Relaxed surfaces of Mo3I7BrHg2 (P-1)

Miller indices refer to the conventional cell with roughly a = 10.7 Å, b = 10.5 Å, c = 9.8 Å, alpha = 81.4°, beta = 77.3°, gamma = 121.3°. A slab's termination, or an adsorbate's site, needn't be the most stable one. Unless it was free, the lattice is the bulk crystal's, which may come from another functional.

A (100) slab (4 Br, 8 Hg, 28 I and 12 Mo atoms), relaxed in r2SCAN+rVV10 with the first 22 atoms held:
52
Lattice="9.823 0 0 -1.7451 10.2675 0 0 0 30.782" pbc="T T F"
Mo 3.498 6.746 12.036
I 8.747 5.506 12.231
Br -0.58 9.337 12.489
Mo 1.635 4.929 12.579
I 7.616 1.744 12.813
I 4.326 4.326 13.073
Hg 5.098 1.111 13.464
I 5.643 7.941 13.615
I 1.817 7.155 14.244
Hg 2.681 0.829 14.466
I 0.997 3.212 14.842
I 7.042 4.356 15.94
Hg 5.358 6.74 16.316
I 6.221 0.413 16.538
I 0.65 9.895 17.167
Hg 2.941 6.457 17.318
I 3.713 3.243 17.709
I 0.423 5.824 17.969
Mo 6.403 2.64 18.203
Br 6.874 8.499 18.293
I 9.115 2.062 18.551
Mo 4.541 0.823 18.746
I 2.995 8.752 7.259
I 2.36 4.802 7.85
Hg 2.98 0.675 8.006
Hg 0.394 1.249 8.277
I 8.548 3.787 8.545
I 6.395 9.9 8.88
I -0.193 7.581 9.106
Br 4.765 2.563 9.647
Mo 2.528 6.98 9.555
I 5.254 6.406 9.88
Mo 0.707 5.14 10.106
Mo 3.25 4.577 10.494
I 2.877 9.278 11.045
I 1.371 2.6 11.13
Mo 0.935 7.33 11.637
Mo 7.104 0.238 19.145
I 6.668 4.969 19.652
I 3.417 8.558 19.737
Mo 4.789 2.992 20.288
Mo 7.332 2.429 20.676
I 2.784 1.163 20.902
Br 3.273 5.006 21.135
Mo 5.511 0.589 21.227
I 6.487 10.255 21.676
I -0.102 7.936 21.902
I -0.509 3.782 22.237
Hg 7.645 6.32 22.505
Hg 5.059 6.893 22.776
I 5.679 2.767 22.932
I 3.299 9.084 23.523

A (1-10) slab (4 Br, 8 Hg, 28 I and 12 Mo atoms), relaxed in r2SCAN+rVV10:
52
Lattice="9.823 0 0 3.843 9.6698 0 0 0 31.1047" pbc="T T F"
I 5.852 1.175 7.196
Hg 8.451 0.645 7.45
Br 8.649 4.079 7.526
I 2.377 3.154 7.92
I 5.121 6.084 7.983
Hg 4.607 8.939 8.151
I 11.06 6.892 8.459
Mo 10.269 4.43 9.51
Mo 3.004 5.129 9.763
I 6.651 9.668 10.11
I 9.286 1.983 10.512
Mo 2.139 2.786 10.681
I 8.278 5.772 10.926
I 4.852 3.387 10.958
Mo 10.984 6.383 11.198
I 3.847 7.14 11.464
I 10.333 9.188 11.711
Mo 10.115 4.046 12.141
Mo 2.841 4.71 12.4
I 2.038 2.265 13.422
I 10.755 6.085 13.934
I 7.172 8.015 13.938
Hg 8.226 0.253 14.005
I 7.989 3.182 13.952
Hg 4.652 8.878 14.174
Br 4.408 4.855 14.548
Br 10.651 8.913 16.556
Hg 10.407 4.89 16.931
Hg 2.989 3.846 17.099
I 3.226 0.917 17.153
I 7.886 5.753 17.167
I 4.303 7.683 17.171
I 9.177 1.834 17.682
Mo 12.218 9.058 18.705
Mo 1.1 0.052 18.964
I 4.726 4.58 19.394
I 11.211 6.628 19.641
Mo 4.074 7.385 19.906
I 6.364 0.711 20.146
I 6.78 7.996 20.179
Mo 9.076 1.312 20.424
I 1.93 2.115 20.592
I 8.407 4.1 20.995
Mo 12.054 8.639 21.342
Mo 4.789 9.338 21.595
I 3.998 6.876 22.646
Hg 10.451 4.829 22.954
I 9.938 7.684 23.122
I 8.838 0.944 23.185
Br 2.566 0.02 23.578
Hg 2.764 3.453 23.655
I 5.364 2.924 23.908

A (1-11) slab (4 Br, 8 Hg, 28 I and 12 Mo atoms), relaxed in r2SCAN+rVV10:
52
Lattice="10.4054 0 0 -1.8682 12.898 0 0 0 29.1501" pbc="T T F"
I 6.374 0.372 7.439
I 10.107 1.371 8.436
Hg 3.805 1.237 8.556
I 0.559 11.554 8.738
I 7.066 10.539 8.925
Mo 8.05 0.144 9.832
Hg 3.26 3.424 9.927
I 1.902 8.108 10.448
Mo -1.732 12.3 10.381
I 7.099 2.664 10.629
Br 0.283 4.128 10.787
I 4.003 11.795 10.976
Mo 9.679 1.752 11.185
Mo 6.635 11.108 11.63
I 4.208 5.074 11.797
I 1.915 0.989 11.855
Br 5.945 8.595 12.112
I -1.197 10.239 12.171
Mo 7.595 0.581 12.406
Hg 2.085 9.603 12.65
Mo 8.222 12.728 12.979
I -0.23 6.656 13.761
I 9.191 2.325 13.881
I 5.222 1.283 13.973
I 6.096 11.543 14.338
Hg 2.1 11.544 14.439
Hg 7.502 7.602 14.711
I 3.506 7.603 14.812
I 6.248 4.965 15.177
I 2.279 3.923 15.27
I -0.574 12.49 15.39
Mo 1.38 6.418 16.171
Hg 7.517 9.543 16.5
Mo 3.876 5.667 16.744
I 0.394 8.907 16.979
Br 3.657 10.551 17.038
I 9.555 5.259 17.295
I 7.263 1.174 17.353
Mo 2.968 8.038 17.52
Mo 1.791 4.496 17.965
I 5.599 7.351 18.174
Br 0.782 2.12 18.363
I 4.372 3.584 18.521
I 7.7 11.038 18.703
Mo 0.928 6.846 18.77
Hg 8.211 2.824 19.224
Mo 3.421 6.104 19.318
I 2.536 8.607 20.225
I 9.043 7.592 20.412
Hg 7.665 5.011 20.594
I 1.363 4.877 20.714
I 5.097 5.876 21.711

A (001) slab (4 Br, 8 Hg, 28 I and 12 Mo atoms), relaxed in r2SCAN+rVV10:
52
Lattice="10.4148 0 0 -4.905 9.1768 0 0 0 31.4698" pbc="T T F"
I 2.057 8.962 7.182
I 7.051 5.947 7.759
I 3.011 0.471 8.433
I -0.784 2.936 8.399
Br 3.358 5.287 8.743
Hg 1.828 2.839 9.765
Hg 1.885 8.922 9.846
I -0.123 6.367 9.914
I 5.907 2.978 10.034
I 5.176 8.487 10.038
Mo -2.348 4.74 10.067
Mo 5.588 5.726 10.13
Mo -2.717 7.377 10.074
Mo -1.713 6.172 12.211
I -1.3 3.411 12.295
Mo 6.592 4.524 12.269
Mo 6.217 7.162 12.27
I -2.036 8.919 12.316
Hg 1.986 2.972 12.386
I 3.995 5.525 12.426
Hg 2.014 9.082 12.474
Br 0.526 6.601 13.583
I 5.786 2.251 13.912
I 4.612 8.983 13.879
I -3.17 5.966 14.578
I 1.811 2.712 15.042
I 3.732 5.94 16.427
I 8.713 2.686 16.892
I -0.244 6.401 17.558
I -3.974 8.846 17.591
Br 5.017 2.052 17.887
I 1.547 3.127 19.044
Hg -1.377 8.747 18.996
Hg 3.556 5.681 19.083
Mo -0.674 1.49 19.2
Mo -1.05 4.128 19.2
I 6.843 5.241 19.175
I 2.674 8.91 19.154
Mo 7.256 2.48 19.259
Mo -0.045 2.927 21.34
I 0.367 0.165 21.432
Mo 8.26 1.275 21.396
Mo 7.891 3.912 21.402
I -0.364 5.674 21.436
I 5.665 2.285 21.556
Hg -1.247 8.907 21.624
Hg 3.714 5.813 21.705
Br 2.185 3.365 22.727
I 2.532 8.181 23.037
I 6.327 5.716 23.071
I 8.907 2.705 23.711
I -1.419 8.867 24.288

A (013) slab (8 Br, 16 Hg, 56 I and 24 Mo atoms), relaxed in r2SCAN+rVV10 with the first 52 atoms held:
104
Lattice="10.7038 0 0 3.3994 25.4077 0 0 0 30.8322" pbc="T T F"
Mo 5.841 18.248 12.402
I 5.518 13.038 12.614
Mo 8.338 17.326 12.69
I 11.019 23.434 12.748
I 3.65 16.642 12.924
Hg 6.855 23.596 12.961
I 3.257 4.532 13.176
Mo 6.268 15.766 13.3
I 4.915 0.731 13.437
I 8.811 14.71 13.532
Br 9.687 11 13.706
Hg 12.037 14.357 13.705
I 8.854 1.568 13.81
I 1.417 7.992 13.814
Hg 12.338 20.611 13.92
Br 3.983 23.967 13.918
I 4.859 20.258 14.092
I 5.356 8.829 14.188
Mo 7.402 19.202 14.325
I 7.014 5.028 14.449
Hg 6.815 11.372 14.663
I 10.021 18.325 14.7
I 2.651 11.534 14.877
Mo 5.333 17.642 14.934
I 8.153 21.93 15.01
Mo 7.83 16.72 15.222
Mo 11.202 9.915 15.61
I 10.879 4.705 15.822
Mo 2.995 8.993 15.898
I 5.676 15.101 15.956
I 9.011 8.309 16.132
Hg 12.216 15.263 16.169
I 12.018 21.606 16.383
Mo 11.629 7.433 16.508
I 2.971 17.805 16.644
I 3.468 6.377 16.74
Br 4.344 2.668 16.914
Hg 6.694 6.024 16.913
I 6.911 18.643 17.018
I 10.177 25.067 17.022
Hg 6.995 12.278 17.127
Br 9.344 15.634 17.126
I 10.22 11.925 17.3
I 10.717 0.497 17.396
Mo 2.06 10.869 17.533
I 5.07 22.103 17.657
Hg 1.473 3.039 17.871
I 4.678 9.992 17.908
I 8.012 3.201 18.085
Mo 10.694 9.309 18.142
I 2.81 13.597 18.218
Mo 2.487 8.387 18.43
Br 6.106 2.171 7.284
I 12.059 24.661 7.384
I 1.897 0.163 7.673
I 6.761 21.63 8.025
I 9.793 2.844 8.422
Hg 3.542 2.372 8.489
Mo 7.72 1.163 9.205
I 10.873 21.381 9.357
Mo 10.231 0.287 9.451
I 8.954 24.931 9.764
Mo 11.595 24.105 10.09
I 3.445 23.081 10.284
Br 4.317 19.327 10.505
Hg 6.642 22.641 10.508
Hg 3.214 3.847 10.629
I 6.771 16.319 10.604
I 6.738 3.167 10.903
I 10.705 17.176 10.984
Mo 9.316 2.14 11.103
I 12.163 13.28 11.253
I 1.249 1.229 11.446
Hg 12.138 19.722 11.453
Mo 7.258 0.562 11.74
I 10.183 4.73 11.72
I 7.997 19.866 11.674
Mo 13.161 25.062 11.998
Mo 5.87 1.573 18.834
Mo 8.374 0.665 19.092
I 8.848 21.905 19.112
I 11.035 6.769 19.158
I 3.679 -0.002 19.386
Hg 6.894 6.913 19.379
I 6.868 13.354 19.58
Mo 9.716 24.494 19.73
I 8.326 9.459 19.848
I 12.293 23.468 19.929
I 1.557 10.316 20.228
Hg 5.114 22.788 20.203
Hg 1.685 3.993 20.325
Br 4.011 7.308 20.327
I 4.882 3.554 20.548
Mo 7.436 2.53 20.742
I 10.078 1.704 21.068
Mo 5.401 0.94 21.381
I 8.159 5.253 21.475
Mo 7.912 0.064 21.627
Hg 4.786 24.262 22.343
I 9.239 23.791 22.41
I 1.567 5.005 22.807
I 3.032 1.064 23.16
I 6.973 1.974 23.448
Br 12.926 24.464 23.548

A (10-1) slab (4 Br, 8 Hg, 28 I and 12 Mo atoms), relaxed in r2SCAN+rVV10 with the first 22 atoms held:
52
Lattice="10.4148 0 0 3.8638 15.4061 0 0 0 27.9995" pbc="T T F"
I 3.54 10.112 11.861
I 2.36 6.315 12.05
Hg 10.656 10.516 12.059
Mo 7.067 6.957 12.253
I 10.576 2.492 12.494
I 13.53 13.942 12.727
Mo 4.585 7.724 12.885
Br 9.302 6.477 13.622
Hg 5.747 13.11 13.747
I 7.057 1.375 13.956
I 5.609 5.396 14.044
I 6.75 9.116 13.952
I 9.78 13.062 14.047
Hg 10.782 9.068 14.253
Br 3.364 0.294 14.377
Mo 11.944 14.454 15.115
I 3 8.236 15.272
I 2.09 4.279 15.505
Mo 9.462 15.221 15.746
I 10.306 0.457 15.95
Hg 5.873 11.662 15.94
I 12.99 12.065 16.138
I 8.206 6.522 7.345
I 5.459 9.383 8.514
I 4.374 5.645 8.564
Hg 10.589 5.598 8.719
Br 12.159 8.26 8.944
Mo 6.477 7.054 9.688
I 10.832 12.135 9.926
Mo 3.982 7.813 10.298
Hg 1.187 3.762 10.356
I 8.676 8.486 10.539
I 7.541 4.665 10.746
I 4.029 2.901 11.197
Mo 6.07 9.189 11.238
Mo 4.972 5.599 11.316
I 6.883 11.994 11.25
Mo 7.694 1.173 16.683
I 9.646 10.183 16.749
I 8.636 3.87 16.802
Mo 10.459 12.988 16.762
I 5.124 2.107 17.254
I 7.853 13.692 17.461
Hg 1.064 3.01 17.643
Mo 12.548 14.365 17.702
I 5.698 10.042 18.073
Mo 10.052 15.124 18.312
Br 4.37 13.918 19.056
Hg 2.076 1.174 19.281
I 8.292 1.126 19.435
I 11.07 12.795 19.485
I 4.46 0.25 20.654

A (011) slab (4 Br, 8 Hg, 28 I and 12 Mo atoms), relaxed in r2SCAN+rVV10 with the first 18 atoms held:
52
Lattice="10.7038 0 0 3.4176 10.8436 0 0 0 29.6287" pbc="T T F"
I 8.829 9.646 12.472
Mo 4.43 1.422 12.645
I 5.536 7.754 12.721
Hg 12.055 9.463 12.82
I 3.511 4.035 12.955
I 10.276 3.139 13.149
I 2.277 0.551 14.194
Hg 8.817 0.808 14.27
Br 5.945 1.674 14.822
Br 9.705 6.758 14.806
Hg 6.834 7.624 15.359
I 2.67 7.881 15.435
I 5.374 5.293 16.479
I 1.435 4.397 16.674
Hg 7.013 9.812 16.809
I 10.114 0.678 16.908
Mo 11.22 7.01 16.984
I 10.239 9.63 17.157
Br 0.769 0.67 7.357
I 4.485 1.843 7.87
Hg 8.801 1.396 8.225
Hg 8.566 3.944 8.755
I 10.649 9.986 8.883
I 6.696 9.22 9.166
I 4.959 5.315 9.422
Mo 2.392 0.983 9.49
I 1.434 3.615 9.663
I 9.043 6.332 9.759
Mo 4.894 0.395 10.222
Mo 4.004 2.878 10.443
I 0.222 0.009 10.903
I 6.645 2.33 11.251
I 12.411 7.18 11.471
Mo 6.272 10.363 11.673
Mo 1.928 2.006 11.882
Mo 3.018 6.426 17.746
Mo 12.795 8.913 17.956
I 3.239 1.252 18.158
I 9.005 6.102 18.378
I 4.725 8.423 18.725
Mo 11.646 5.554 19.186
Mo 10.757 8.037 19.406
I 6.607 2.1 19.869
I 3.512 4.817 19.965
Mo 2.554 7.449 20.139
I 10.692 3.117 20.207
I 12.372 10.056 20.463
I 8.418 9.29 20.745
Hg 7.084 4.488 20.874
Hg 6.85 7.036 21.404
I 11.165 6.589 21.758
Br 4.177 7.762 22.271

A (-111) slab (4 Br, 8 Hg, 28 I and 12 Mo atoms), relaxed in r2SCAN+rVV10 with the first 30 atoms held:
52
Lattice="10.4054 0 0 1.2815 13.0012 0 0 0 30.6926" pbc="T T F"
I 7.509 2.505 12.017
Mo 5.9 4.941 12.095
Mo 3.919 8.14 12.149
I 2.31 10.576 12.227
Mo 3.4 5.599 12.732
I 8.073 6.123 13.318
I 6.03 9.541 13.314
Hg 10.077 9.71 13.279
I 1.042 4.079 13.509
I 3.302 0.707 13.739
Mo 5.445 6.863 13.902
Br 8.604 12.186 14.278
I 4.931 4.219 14.62
I 2.874 7.523 14.678
Hg 10.019 7.991 15.27
Hg 4.71 11.631 15.422
I 1.449 12.099 16.014
I 8.516 2.401 16.073
Br 6.124 7.435 16.414
Mo 9.283 12.758 16.79
I 10.145 5.914 16.954
I 2 2.541 17.184
I 5.373 0.497 17.375
Hg 4.652 9.912 17.414
I 8.698 10.081 17.379
Mo 10.046 1.021 17.961
I 2.013 9.045 18.466
Mo 10.809 11.481 18.543
Mo 7.547 1.679 18.598
I 5.938 4.115 18.676
I 10.174 5.564 6.206
Br 3.525 5.77 7.969
Hg 10.459 4.542 8.606
I 6.953 5.57 9.557
I 4.885 8.893 9.644
Mo 4.356 6.232 10.35
I 8.75 9.048 10.7
I 3.832 3.532 10.896
Hg 10.034 3.658 11.035
I 1.709 6.95 10.963
Mo 6.415 7.485 11.509
Mo 8.313 12.137 19.184
Hg 3.413 2.962 19.658
I 2.614 12.671 19.73
I 9.614 3.088 19.797
I 5.978 10.574 19.992
Mo 9.091 0.388 20.343
I 9.843 10.729 21.048
I 6.493 1.05 21.136
Hg 2.988 2.078 22.086
Br 9.921 0.85 22.724
I 3.273 1.056 24.487

A (3-21) slab (8 Br, 16 Hg, 56 I and 24 Mo atoms), relaxed in r2SCAN+rVV10 with the first 64 atoms held:
104
Lattice="11.3694 0 0 4.0217 22.5613 0 0 0 33.1767" pbc="T T F"
I 13.518 15.724 12.206
Mo 9.927 6.403 12.421
Hg 7.336 2.239 12.497
Br 14.421 19.284 12.515
Hg 5.195 3.704 12.936
Mo 9.117 8.827 13.13
Mo 4.557 14.728 13.244
Hg 8.479 19.851 13.438
Br 10.623 4.271 13.859
Hg 6.338 21.316 13.877
Mo 3.747 17.152 13.954
I 7.724 6.632 14.138
I 3.283 12.427 14.081
I 11.141 20.993 14.092
I 11.526 7.831 14.169
I 6.977 13.67 14.171
I 0.256 0.183 14.816
I 8.745 17.256 14.8
Mo 13.843 14.989 14.874
Mo 6.035 16.197 14.902
I 4.23 8.441 14.959
I 11.132 13.93 14.976
I 4.329 0.793 15.607
I 8.132 1.993 15.638
I 12.9 17.516 15.605
I 8.736 10.193 15.683
I 5.225 18.759 15.695
Mo 4.761 14.034 15.822
Br 5.233 4.354 15.916
Hg 2.17 9.87 15.898
Hg 11.398 11.335 16.338
Mo 3.951 16.457 16.532
Mo 10.76 22.359 16.645
Hg 10.66 4.92 16.839
Hg 8.519 6.386 17.279
Br 5.456 11.902 17.261
Mo 5.928 2.222 17.355
I 1.953 6.063 17.493
I 2.557 14.263 17.539
I 9.486 20.058 17.482
I 6.359 15.462 17.57
I 13.18 21.301 17.572
I 10.926 2.325 18.201
I 6.459 7.814 18.217
Mo 4.654 0.058 18.275
Mo 8.216 1.267 18.303
I 10.433 16.072 18.361
I 5.966 21.561 18.377
I 3.712 2.586 19.006
I 10.532 8.424 19.008
I 2.965 9.624 19.039
I 7.406 3.828 19.096
I 3.57 17.823 19.084
Mo 10.964 21.665 19.223
Br 11.435 11.984 19.317
Hg 8.373 17.501 19.299
Hg 6.232 18.966 19.739
Mo 6.132 1.527 19.933
Mo 1.571 7.429 20.046
Hg 5.494 12.551 20.24
Hg 3.352 14.016 20.68
Br 11.659 19.533 20.662
Mo 12.131 9.852 20.756
I 8.541 0.532 20.971
I 10.163 5.823 7.404
I 7.299 8.102 8.817
I 11.066 9.317 8.812
Br 8.379 11.764 9.36
Mo 9.723 7.111 9.842
Hg 11.207 13.585 10.157
Hg 13.522 12.334 10.37
Mo 8.915 9.54 10.584
I 8.431 4.803 10.682
I 4.883 13.333 10.7
I 12.151 6.055 10.773
I 9.396 15.435 10.824
I 9.303 0.862 11.401
I 2.571 9.616 11.351
Mo 7.631 7.36 11.473
Mo 11.199 8.572 11.496
I 4.834 6.241 11.557
I 6.686 9.874 12.23
I 5.911 16.912 12.2
I 10.441 11.122 12.363
I 11.617 5.134 20.814
I 4.003 6.381 20.947
I 8.799 21.905 20.977
I 5.855 10.014 21.619
Mo 10.859 7.684 21.681
Mo 3.058 8.895 21.703
I 8.118 6.639 21.826
I 12.756 15.393 21.776
I 1.293 0.821 22.353
I 9.907 10.2 22.404
I 5.805 2.923 22.477
I 2.258 11.453 22.495
Mo 1.774 6.715 22.592
Hg 8.536 3.922 22.806
Hg 10.851 2.67 23.019
Mo 12.335 9.144 23.335
Br 2.31 4.491 23.816
I 10.993 6.938 24.364
I 3.39 8.153 24.36
I 11.895 10.433 25.772

A (010) slab (4 Br, 8 Hg, 28 I and 12 Mo atoms), relaxed in r2SCAN+rVV10 with the first 24 atoms held:
52
Lattice="9.823 0 0 2.0979 10.4962 0 0 0 31.824" pbc="T T F"
I 7.389 7.912 11.48
Mo 4.997 3.435 12.505
I 3.563 7.985 12.484
I 10.492 5.392 12.703
Mo 3.381 5.351 13.376
Br 6.521 1.586 13.67
Hg 7.103 9.457 14
I 6.071 5.417 14.153
I 3.066 2.821 14.441
Hg 4.686 10.123 14.801
I 2.168 10.3 15.691
I 8.787 7.797 15.752
I 9.361 3.741 16.133
I 2.742 6.244 16.072
Hg 6.843 3.918 17.023
I 6.365 0.724 17.383
I 5.458 8.624 17.671
Hg 4.426 4.584 17.824
Br 2.91 1.959 18.154
Mo 8.149 8.69 18.448
I 10.86 8.649 19.121
Mo 4.434 0.11 19.319
I 7.966 6.056 19.34
I 4.14 6.129 20.344
I 6.584 9.138 6.091
I 4.93 2.852 7.507
Hg 4.77 9.948 7.799
I 4.651 6.522 8.912
I 1.616 4 9.167
Br 11.066 7.855 9.725
Hg 3.012 10.381 9.678
Mo 4.307 3.98 9.992
I 7.029 3.975 10.667
I 4.079 1.342 10.928
Mo 2.7 5.932 10.854
Mo 5.246 5.928 11.568
Mo 2.436 3.441 11.783
I 10.048 1.453 11.895
I 9.206 2.092 19.929
Mo 6.996 0.104 20.041
Mo 6.283 8.113 20.256
I 5.352 2.203 20.896
Mo 8.829 8.109 20.97
I 4.5 10.066 21.157
Mo 7.222 10.061 21.832
Hg 8.517 3.66 22.146
Br 10.286 6.186 22.099
I 9.913 10.042 22.657
I 6.878 7.519 22.912
Hg 6.759 4.094 24.025
I 4.502 0.693 24.317
I 4.946 4.903 25.733

A (101) slab (4 Br, 8 Hg, 28 I and 12 Mo atoms), relaxed in r2SCAN+rVV10 with the first 28 atoms held:
52
Lattice="10.4148 0 0 -3.259 10.8923 0 0 0 31.9169" pbc="T T F"
Mo 1.734 10.775 11.734
Mo 8.109 1.874 12.493
Mo 4.217 10.189 12.535
Br -0.072 3.268 12.894
I 3.401 1.707 13.146
I 5.802 7.834 13.182
Mo 5.996 1.029 13.905
I 6.65 3.75 13.949
Hg -1.981 8.899 13.955
I 2.052 9.202 13.986
I 8.521 0.454 14.862
I 3.131 5.273 14.981
I -0.844 6.461 15.213
Hg 1.405 0.279 15.276
Hg 2.928 7.363 16.641
I 5.177 1.181 16.704
I 1.202 2.369 16.936
I 6.227 7.188 17.055
I -0.978 9.332 17.931
I 8.098 3.892 17.968
Mo -1.663 6.613 18.012
Hg 3.055 9.635 17.962
I 5.687 10.7 18.734
I 0.932 5.935 18.771
Br 4.405 4.374 19.023
Mo 6.639 5.768 19.424
Mo 7.272 8.346 19.382
Mo -0.66 7.759 20.183
I 1.949 0.136 6.554
I 8.194 0.674 7.672
Hg 0.572 1.64 8.308
I 4.575 1.264 9.351
Hg 1.469 3.267 10.228
I 7.733 3.488 10.232
Mo 7.126 0.741 10.337
I 3.22 8.91 10.264
I 3.908 4.749 10.97
I 9.737 0.058 11.135
Br -0.484 9.336 11.339
Mo 5.615 2.455 11.684
Mo -1.282 5.187 20.233
Br 1.558 9.198 20.578
I 5.011 7.584 20.782
I 0.426 2.893 20.946
Mo 7.622 6.901 21.58
I 7.015 4.154 21.685
Hg 2.864 4.375 21.689
I -2.146 9.624 21.653
I -0.242 6.378 22.566
Hg 3.761 6.002 23.608
I 6.554 6.968 24.245
I 2.384 7.506 25.363

A (1-21) slab (10 Br, 20 Hg, 70 I and 30 Mo atoms), relaxed in r2SCAN+rVV10 with the first 44 atoms held:
130
Lattice="13.0326 0 0 -4.331 16.1711 0 0 0 38.5804" pbc="T T F"
I -3.19 12.145 16.034
Hg 1.068 12.995 16.03
I 6.587 5.882 16.09
Mo 7.135 1.152 16.223
Mo 8.129 3.596 16.582
I -3.726 16.078 16.622
Br 3.235 4.003 16.676
I 3.287 8.33 16.91
I 9.769 1.403 17.138
I 6.351 13.402 17.302
I -0.199 6.475 17.531
Br -0.147 10.801 17.765
I 2.482 14.898 17.818
Mo 7.991 11.209 17.859
Mo 8.985 13.653 18.218
Hg 2.019 1.809 18.411
I 6.277 2.659 18.406
I 9.533 8.922 18.351
Hg 4.922 7.157 18.675
Mo -2.54 11.523 18.689
I 9.226 5.02 18.872
I -1.399 14.014 19.068
I 5.978 10.22 19.513
I -0.316 3.043 19.709
Hg 3.988 0.906 19.905
Mo 7.119 12.711 19.892
I 2.633 5.404 20.174
Hg 6.891 6.253 20.169
I 8.078 15.311 20.229
Mo 8.627 10.581 20.363
Mo -3.412 13.025 20.721
I 2.097 9.336 20.762
Br 4.726 13.433 20.816
I 9.109 1.588 21.05
I -1.772 10.832 21.278
I -0.859 6.66 21.442
I 1.292 15.904 21.67
Br 5.675 4.059 21.904
Mo 0.781 4.467 21.999
I 8.305 8.156 21.958
Mo 1.775 6.911 22.357
I 2.323 2.181 22.491
I 7.769 12.088 22.546
Hg 3.511 11.239 22.551
I -0.543 6.965 7.559
I 2.494 9.404 7.809
I 1.769 13.341 8.398
I -1.046 10.544 9.073
I 7.792 15.874 9.516
Br 5.46 8.032 9.617
Mo 0.649 8.392 9.643
Mo 1.576 10.875 9.975
I 2.272 6.144 10.128
Hg 3.253 14.963 10.302
Mo 3.16 8.794 10.459
I 4.213 11.345 10.809
Hg 0.488 1.041 11.424
I -1.283 7.3 11.364
Hg 5.667 14.763 11.371
I 5.305 0.422 11.47
Mo -0.246 9.883 11.658
I 8.411 2.738 11.896
I 0.63 12.522 11.99
Mo 1.349 7.836 12.149
I 7.809 6.638 12.483
Mo 2.249 10.302 12.474
Br -2.691 10.596 12.529
Hg 1.052 3.305 12.558
I -2.632 14.721 12.557
I 4.877 4.009 13.141
I 3.977 8.194 13.057
I 6.842 13.153 13.208
Br 11.297 1.159 13.691
Mo 6.5 1.794 13.713
I 1.162 5.608 14.003
Mo 7.515 4.225 14.077
Hg 9.222 8.544 14.231
I 3.66 15.651 14.188
I 0.422 9.35 14.321
Mo 8.989 2.063 14.554
Hg -0.911 13.985 14.575
I 3.344 11.774 14.778
I 10.169 4.54 14.921
I 4.477 0.811 15.379
I 6.889 9.808 15.569
Mo 5.635 3.291 15.747
Hg -1.914 7.61 15.796
Hg 10.824 0.452 22.784
Mo 3.275 4.771 22.833
I -2.311 14.426 23.011
I 4.433 7.251 23.202
I 11.774 3.522 23.659
I 1.235 12.46 23.802
Mo -0.079 5.999 24.026
Hg 5.489 10.249 24.006
I 4.157 14.884 24.259
Hg 8.39 15.69 24.349
I 0.919 8.583 24.392
Mo 1.395 3.837 24.503
I 7.748 2.454 24.577
Mo 2.41 6.268 24.868
Br 10.645 6.904 24.89
I 4.033 4.054 25.44
I -2.263 11.08 25.373
I 0.602 16.04 25.523
Hg 7.857 4.757 26.023
I 7.211 9.513 26.024
I 1.101 1.425 26.098
Br 7.27 13.638 26.051
Mo 2.33 13.932 26.107
Mo 7.561 0.226 26.431
I 3.949 11.712 26.591
I 0.499 5.325 26.685
Mo 4.824 14.351 26.922
I 3.605 7.641 27.11
I 10.193 0.763 27.217
Hg 8.422 7.022 27.157
Hg -1.088 9.471 27.209
I 0.366 12.889 27.771
Mo 1.419 15.439 28.121
Hg 1.326 9.27 28.279
I 6.638 1.918 28.453
Mo 3.003 13.359 28.606
Mo 3.93 15.841 28.937
Br 3.45 0.03 28.963
I 9.82 8.36 29.064
I 5.625 13.689 29.508
I 2.81 10.893 30.182
I 2.085 14.83 30.772
I 9.453 1.098 31.022
